Relaxed surfaces of CdTe3 (Im-3m)

Miller indices refer to the conventional cell with roughly a = 6.2 Å. A slab's termination, or an adsorbate's site, needn't be the most stable one. Unless it was free, the lattice is the bulk crystal's, which may come from another functional.

A (411) slab (7 Cd and 21 Te atoms), relaxed in r2SCAN+rVV10 with the first 10 atoms held:
28
Lattice="8.7602 0 0 -4.3801 9.2916 0 0 0 24.6002" pbc="T T F"
Te 0 2.065 10.84
Cd 4.38 2.065 10.84
Te 2.19 4.13 11.57
Te 6.57 4.13 11.57
Cd 0 6.194 12.3
Te 4.38 6.194 12.3
Te -2.19 8.259 13.03
Te 2.19 8.259 13.03
Cd 0 1.032 13.76
Te 4.38 1.032 13.76
Te 1.736 1.126 7.379
Te -2.224 4.756 7.504
Te 4.152 2.805 7.856
Cd 0.099 3.353 8.193
Te 2.393 5.132 8.684
Te 0.285 7.113 9.521
Cd 5.698 6.396 9.589
Te -2.409 9.259 10.024
Te 2.067 9.212 10.211
Te 2.067 3.177 14.39
Te 6.351 3.13 14.576
Cd 5.698 5.993 15.011
Te 0.285 5.275 15.079
Te 2.393 7.257 15.916
Cd 0.099 9.035 16.408
Te 8.532 0.292 16.745
Te -2.224 7.633 17.096
Te 6.116 1.971 17.221

A (411) slab (7 Cd and 21 Te atoms), relaxed in r2SCAN+rVV10 with the first 12 atoms held:
28
Lattice="8.7602 0 0 -4.3801 9.2916 0 0 0 23.8702" pbc="T T F"
Cd 0 8.259 10.11
Te 4.38 8.259 10.11
Te 2.19 1.032 10.84
Te 6.57 1.032 10.84
Cd 0 3.097 11.57
Te 4.38 3.097 11.57
Te -2.19 5.162 12.3
Te 2.19 5.162 12.3
Te 0 7.227 13.03
Cd 4.38 7.227 13.03
Te 2.19 0 13.76
Te 6.57 0 13.76
Te 4.38 0.154 7.184
Te 2.448 2.183 7.207
Te 6.312 2.183 7.207
Cd 0 1.218 8.279
Cd 4.38 3.972 8.781
Te 0 4.18 8.826
Te -2.258 6.214 9.371
Te 2.258 6.214 9.371
Te 0 2.016 14.348
Cd 4.38 2.224 14.384
Te 2.234 4.222 15.094
Te 6.526 4.222 15.094
Cd 0 6.552 15.826
Te 4.38 6.277 15.914
Te -2.199 8.229 16.56
Te 2.199 8.229 16.56

A (211) slab (12 Cd and 36 Te atoms), relaxed in r2SCAN+rVV10 with the first 20 atoms held:
48
Lattice="8.7602 0 0 0 10.729 0 0 0 29.5531" pbc="T T F"
Te 2.19 1.788 12.248
Te 6.57 1.788 12.248
Te 2.19 7.153 12.248
Te 6.57 7.153 12.248
Cd 0 3.576 13.512
Te 4.38 3.576 13.512
Cd 0 8.941 13.512
Te 4.38 8.941 13.512
Te 2.19 0 14.777
Te 6.57 0 14.777
Te 2.19 5.364 14.777
Te 6.57 5.364 14.777
Te 0 1.788 16.041
Cd 4.38 1.788 16.041
Te 0 7.153 16.041
Cd 4.38 7.153 16.041
Te 2.19 3.576 17.305
Te 6.57 3.576 17.305
Te 2.19 8.941 17.305
Te 6.57 8.941 17.305
Te 6.864 0.078 7.404
Te 1.897 5.443 7.404
Te 4.552 1.533 8.364
Te 4.208 6.897 8.364
Cd 8.527 1.773 8.966
Cd 0.233 7.137 8.966
Te 2.135 3.357 9.552
Te 6.625 8.721 9.552
Te 6.412 3.653 9.654
Te 2.348 9.017 9.654
Cd 4.464 0.097 10.948
Cd 4.296 5.461 10.948
Te 8.478 5.215 11.079
Te 0.283 10.579 11.079
Te 4.663 0.15 18.474
Te 4.097 5.514 18.474
Cd 8.676 5.267 18.605
Cd 0.084 10.632 18.605
Te 6.728 1.712 19.899
Te 2.032 7.076 19.899
Te 2.245 2.008 20.001
Te 6.515 7.372 20.001
Cd 4.613 3.592 20.587
Cd 4.147 8.956 20.587
Te 8.588 3.832 21.189
Te 0.172 9.196 21.189
Te 6.277 5.286 22.149
Te 2.483 10.651 22.149

A (310) slab (14 Cd and 42 Te atoms), relaxed in r2SCAN+rVV10 with the first 20 atoms held:
56
Lattice="10.2722 0 0 3.7353 11.8122 0 0 0 28.0918" pbc="T T F"
Cd 2.802 2.362 12.087
Te 3.735 5.315 12.087
Cd 4.669 8.269 12.087
Te 5.603 11.222 12.087
Te 5.603 1.477 13.067
Te 6.537 4.43 13.067
Te 7.471 7.383 13.067
Te 8.405 10.336 13.067
Cd 8.405 0.591 14.046
Te 9.338 3.544 14.046
Cd 10.272 6.497 14.046
Te 11.206 9.45 14.046
Te 1.868 2.658 15.025
Te 2.802 5.611 15.025
Te 3.735 8.564 15.025
Te 4.669 11.517 15.025
Te 4.669 1.772 16.005
Cd 5.603 4.725 16.005
Te 6.537 7.678 16.005
Cd 7.471 10.631 16.005
Te 9.899 6.319 6.928
Te 8.575 3.983 7.458
Te 3.224 9.052 7.643
Te 11.107 2.651 8.344
Cd 12.276 6.478 8.416
Te 6.922 10.809 8.636
Cd 4.105 11.551 8.694
Te 4.524 5.045 9.025
Te 5.622 8.053 9.102
Te 3.676 2.013 9.23
Te 6.68 1.139 9.871
Cd 7.398 4.294 10.1
Te 8.318 7.196 10.241
Cd 9.262 10.149 10.239
Te 10.274 3.192 11.15
Te 9.121 0.257 11.154
Te 11.255 6.208 11.225
Te 12.032 9.157 11.161
Te 9.361 6.874 16.836
Te 10.326 9.734 16.881
Te 7.622 0.862 16.955
Te 8.418 3.905 17.141
Cd 1.05 2.944 17.86
Te 0.047 0.112 17.963
Cd 12.972 8.848 18.092
Te 1.884 5.636 18.439
Te 6.506 10.791 18.87
Te 4.621 4.985 18.987
Te 3.804 1.895 19.139
Cd 7.977 7.187 19.441
Te 5.191 8.014 19.425
Cd 6.269 0.601 19.652
Te 7.769 4.37 19.822
Te 9.046 9.62 20.421
Te 11.877 9.199 20.858
Te 8.471 0.07 21.268

A (321) slab (14 Cd and 42 Te atoms), relaxed in r2SCAN+rVV10 with the first 20 atoms held:
56
Lattice="10.729 0 0 -1.7882 13.3814 0 0 0 25.9686" pbc="T T F"
Te 1.788 0.956 11.329
Te 7.153 0.956 11.329
Cd 3.576 7.647 11.329
Cd 8.941 7.647 11.329
Te 1.788 5.257 12.157
Te 7.153 5.257 12.157
Te 3.576 11.948 12.157
Te 8.941 11.948 12.157
Cd 0 2.867 12.984
Cd 5.364 2.867 12.984
Te 1.788 9.558 12.984
Te 7.153 9.558 12.984
Te 3.576 0.478 13.812
Te 8.941 0.478 13.812
Te 0 7.169 13.812
Te 5.364 7.169 13.812
Te 3.576 4.779 14.64
Te 8.941 4.779 14.64
Cd 0 11.47 14.64
Cd 5.364 11.47 14.64
Te 8.943 5.826 7.314
Te 5.645 13.074 7.288
Te 1.615 0.702 7.369
Te 9.328 10.106 7.881
Cd 8.225 12.699 8.12
Te 3.803 10.787 8.151
Cd 7.256 3.959 8.523
Te 7.217 8.063 8.833
Te 5.615 1.593 8.91
Te 2.066 8.445 8.918
Cd 1.11 2.898 8.973
Cd 1.612 12.682 9.237
Te 0.057 5.576 9.478
Te 5.434 5.854 9.796
Te 0.095 9.992 10.263
Te 5.558 10.032 10.361
Te 9.127 3.013 10.516
Te 3.722 3.278 10.48
Te 1.758 2.491 15.252
Te 7.273 2.358 15.473
Te 8.959 9.054 15.473
Te 3.451 8.912 15.597
Te 3.609 13.37 16.147
Cd 7.157 6.614 16.371
Cd 1.44 6.794 16.356
Te 8.823 13.186 16.558
Cd 9.888 2.592 16.794
Te 1.613 10.974 17.176
Te 4.814 4.404 17.254
Te 6.642 10.87 17.269
Cd 3.582 1.842 17.42
Te 5.265 8.457 17.767
Te -0.223 8.81 17.91
Te 0.304 4.755 18.158
Te 0.091 13.107 18.551
Te 8.757 6.179 18.752

A (100) slab (5 Cd and 15 Te atoms), relaxed in r2SCAN+rVV10:
20
Lattice="6.1944 0 0 0 6.1944 0 0 0 26.7688" pbc="T T F"
Te 3.097 0 6.8
Te 0 3.097 6.8
Te 3.097 3.097 7.105
Cd 0 0 7.213
Cd 3.097 3.097 10.023
Te 0 0 10.285
Te 3.097 0 10.339
Te 0 3.097 10.339
Cd 0 0 13.384
Te 3.097 0 13.384
Te 0 3.097 13.384
Te 3.097 3.097 13.384
Te 3.097 0 16.43
Te 0 3.097 16.43
Te 0 0 16.484
Cd 3.097 3.097 16.746
Cd 0 0 19.556
Te 3.097 3.097 19.663
Te 3.097 0 19.969
Te 0 3.097 19.969
